Relaxed surfaces of Ca4LuB3O10 (Cm)

Miller indices refer to the conventional cell with roughly a = 8.0 Å, b = 15.9 Å, c = 3.5 Å, beta = 100.8°. A slab's termination, or an adsorbate's site, needn't be the most stable one. Unless it was free, the lattice is the bulk crystal's, which may come from another functional.

A (20-1) slab (12 B, 16 Ca, 4 Lu and 40 O atoms), relaxed in r2SCAN with the first 36 atoms held:
72
Lattice="9.3034 0 0 4.3693 8.2135 0 0 0 25.5171" pbc="T T F"
O 6.048 5.419 10.492
O 0.91 0.798 10.711
O 12.54 7.785 10.711
O 5.519 2.007 10.934
O 9.309 4.284 10.934
B 8.893 0.683 11.071
Lu 7.125 3.626 11.18
Ca 3.856 5.609 11.321
Ca 6.91 7.443 11.321
Ca 1.714 2.81 11.567
Ca 10.387 8.02 11.567
B 4.39 2.186 11.723
B 9.681 5.365 11.723
O 8.288 1.689 11.8
O 3.986 3.447 12.079
O 8.758 6.314 12.079
O 3.655 1.111 12.153
O 10.975 5.509 12.153
O 7.066 3.725 13.364
O 4.255 6.091 13.583
O 6.297 7.318 13.583
O 6.536 0.312 13.806
O 10.327 2.59 13.806
B 4.976 7.203 13.943
Lu 8.143 1.932 14.052
Ca 4.874 3.915 14.193
Ca 7.928 5.749 14.193
Ca 2.732 1.116 14.439
Ca 11.405 6.326 14.439
B 5.407 0.492 14.596
B 10.699 3.671 14.596
O 4.372 8.209 14.672
O 5.003 1.752 14.952
O 2.689 3.815 15.025
O 9.776 4.619 14.952
O 9.042 7.631 15.025
O 7.164 1.209 7.956
O 9.241 2.456 7.956
O 5.04 7.098 7.996
O 4.525 3.821 8.093
O 8.175 6.013 8.093
B 7.914 2.312 8.25
Lu 6.076 5.373 8.395
Ca 1.5 0.886 8.451
Ca 12.186 7.305 8.451
Ca 5.081 1.697 8.723
Ca 9.788 4.524 8.723
B 3.348 3.893 8.812
B 8.663 7.087 8.812
O 7.286 3.359 8.971
O 2.724 2.738 9.233
O 2.788 5.099 9.174
O 9.976 7.095 9.233
O 7.861 8.147 9.174
O 8.095 2.011 16.271
O 5.28 4.386 16.537
O 7.321 5.613 16.537
O 2.028 0.822 16.671
O 11.994 6.809 16.671
Lu 9.207 0.16 16.768
B 5.973 5.545 16.875
Ca 5.844 2.164 17.034
Ca 9.018 4.07 17.034
Ca 3.09 4.538 17.296
Ca 8.215 7.617 17.296
B 2.399 1.946 17.433
B 10.827 7.009 17.433
O 5.349 6.582 17.51
O 6.048 0.057 17.745
O 10.782 2.901 17.745
O 3.714 2.077 17.769
O 10.095 5.911 17.769

A (010) slab (6 B, 8 Ca, 2 Lu and 20 O atoms), relaxed in r2SCAN:
36
Lattice="3.4864 0 0 -1.5412 7.8934 0 0 0 30.6254" pbc="T T F"
O 2.445 2.104 8.103
O 0.581 4.942 8.098
B 0.795 6.085 8.536
Ca 0.705 1.073 8.627
O 1.065 7.198 9.064
Ca 2.395 3.785 9.299
O 0.599 2.824 10.512
O 0.957 0.535 11.117
O -0.614 5.623 11.245
B 0.984 1.889 11.429
Lu 1.143 6.902 11.437
O 1.365 2.332 12.674
Ca -0.423 3.914 12.863
O 1.366 7.558 13.54
O 1.274 5.193 13.901
B 1.668 6.445 14.319
Ca 1.179 0.972 14.468
O -0.398 2.676 15.114
O -1.168 6.623 15.511
Ca 0.408 4.919 16.158
B 2.438 2.498 16.307
O 2.045 1.247 16.724
O 2.137 3.612 17.086
Ca -1.193 7.861 17.762
O 0.595 6.278 17.952
Lu 1.914 2.956 19.189
B 0.214 5.835 19.196
O 0.156 1.676 19.38
O 0.186 4.482 19.509
O -0.172 6.77 20.114
Ca 1.625 7.731 21.327
O 1.836 3.251 21.562
Ca -0.065 5.02 21.998
B 1.566 2.138 22.089
O 1.351 0.996 22.528
O 1.674 6.051 22.522

A (111) slab (12 B, 16 Ca, 4 Lu and 40 O atoms), relaxed in r2SCAN with the first 30 atoms held:
72
Lattice="8.9315 0 0 3.9217 8.4972 0 0 0 26.2138" pbc="T T F"
Ca 4.795 1.619 11.172
O 7.614 0.745 11.387
O 2.732 2.823 11.521
B 5.902 4.567 11.487
Ca 8.249 6.518 11.556
O 4.812 5.272 11.929
Lu 8.428 2.775 11.996
O 6.198 3.314 12.008
Ca 2.499 5.05 12.202
Ca 4.993 7.713 12.229
B 10.932 8.278 12.17
O 9.569 8.292 12.343
B 2.482 2.023 12.606
O 9.166 4.699 12.73
O 1.215 1.492 12.81
O 11.697 7.31 12.775
O 6.993 7.041 13.404
O 3.506 1.753 13.477
Ca 5.096 3.543 14.064
O 7.915 2.669 14.279
O 3.033 4.747 14.413
B 6.202 6.491 14.379
Ca 8.55 8.442 14.448
O 5.113 7.196 14.821
Lu 8.728 4.699 14.888
O 6.498 5.238 14.9
Ca 1.372 1.139 15.121
B 7.311 1.705 15.062
Ca 11.731 6.974 15.094
O 5.948 1.719 15.235
O 6.93 2.588 8.011
O 6.72 6.292 7.99
Ca 8.097 7.92 8.301
O 11.402 7.329 8.579
B 5.741 2.378 8.667
Ca 7.839 4.567 8.698
O 2.46 0.951 8.755
O 4.769 3.285 9.004
Ca 4.842 5.926 9.05
Lu 7.945 0.878 9.205
O 5.672 1.064 9.205
Ca 2.344 3.101 9.324
B 10.747 6.353 9.284
O 9.369 6.335 9.466
B 2.12 0.164 9.814
O 2.56 5.322 9.851
O 8.983 2.757 9.957
O 4.767 8.147 9.974
O 6.755 5.123 10.601
O 7.007 8.334 10.768
B 2.764 3.944 15.481
O 9.458 6.608 15.591
O 8.084 0.752 15.715
O 10.414 3.442 15.684
O 3.749 3.632 16.404
O 3.788 0.196 16.68
Ca 5.29 5.527 16.996
O 8.157 4.614 17.204
Ca 5.063 1.979 17.255
O 3.401 6.71 17.536
Lu 8.664 6.718 17.53
B 6.581 8.465 17.479
O 1.743 0.979 17.607
Ca 10.282 3.434 17.919
Ca 8.474 0.485 17.965
B 7.479 3.639 17.964
O 6.526 7.213 18.036
O 6.132 3.718 18.098
B 11.106 6.696 18.145
O 10.387 7.917 18.256
O 8.24 2.619 18.469
O 10.409 5.584 18.496

A (001) slab (9 B, 12 Ca, 3 Lu and 30 O atoms), relaxed in r2SCAN with the first 18 atoms held:
54
Lattice="8.0424 0 0 4.0212 7.9751 0 0 0 24.9044" pbc="T T F"
O 3.594 0 11.042
Ca 4.071 2.916 11.196
Ca 8.093 5.059 11.196
B 4.936 0 11.37
O 5.6 1.191 11.534
O 9.621 6.784 11.534
O 8.163 2.784 12.001
O 4.142 5.191 12.001
Lu 1.787 0 12.416
O 2.355 2.211 12.645
O 6.377 5.764 12.645
B 9.319 3.086 12.672
B 5.298 4.889 12.672
O 5.371 3.705 13.36
O 9.393 4.27 13.36
Ca 6.693 1.781 13.521
Ca 10.714 6.194 13.521
O 0.146 0 13.863
O 4.162 0 7.665
Ca 4.675 2.723 7.929
Ca 8.696 5.252 7.929
B 5.534 0 7.984
O 6.17 1.192 8.171
O 10.192 6.783 8.171
O 8.81 2.965 8.333
O 4.789 5.01 8.333
B 1.846 3.176 9.128
B 5.867 4.799 9.128
Lu 2.585 0 9.194
O 2.895 2.241 9.209
O 6.916 5.734 9.209
O 5.96 3.619 9.826
O 9.981 4.356 9.826
Ca 7.396 1.789 10.012
Ca 3.375 6.186 10.012
O 0.826 0 10.341
O 2.947 0 14.325
B 4.253 0 14.751
Ca 3.406 2.967 14.837
Ca 7.428 5.008 14.837
O 4.92 1.192 14.962
O 8.941 6.783 14.962
O 7.645 2.655 15.395
O 3.624 5.32 15.395
Lu 0.946 0 15.801
B 8.825 2.976 16.09
B 4.804 4.999 16.09
O 1.759 2.007 16.181
O 5.78 5.968 16.181
O 4.925 3.731 16.548
O 8.946 4.244 16.548
Ca 6.109 1.871 16.799
Ca 10.13 6.104 16.799
O 7.269 0 17.021
